Relaxed crystal structures

MgScCrS4 (Imma), relaxed in r2SCAN:
{"group": "Imma", "cell": {"a": 7.35, "b": 7.394, "c": 10.421}, "sites": [["Mg", "4e", 0, 0.25, 0.6237], ["Sc", "4a", 0, 0, 0], ["Cr", "4c", 0.25, 0.25, 0.25], ["S", "8h", 0, 0.0287, 0.247], ["S", "8i", 0.2386, 0.25, 0.0162]]}

Mg2Al3CrS8 (R-3m), relaxed in r2SCAN:
{"group": "R-3m", "cell": {"a": 7.184, "c": 17.699}, "sites": [["Mg", "6c", 0, 0, 0.3742], ["Al", "9d", 0.5, 0, 0.5], ["Cr", "3a", 0, 0, 0], ["S", "6c", 0, 0, 0.238], ["S", "18h", 0.1507, 0.8493, 0.0876]]}

MgFe2PdO6 (R3), relaxed in HSE06:
{"group": "R3", "cell": {"a": 5.077, "c": 13.718}, "sites": [["Fe", "3a", 0, 0, 0], ["Fe", "3a", 0, 0, 0.2061], ["Mg", "3a", 0, 0, 0.4905], ["Pd", "3a", 0, 0, 0.6952], ["O", "9b", 0.0436, 0.3571, 0.7677], ["O", "9b", 0.0272, 0.6714, 0.2705]]}
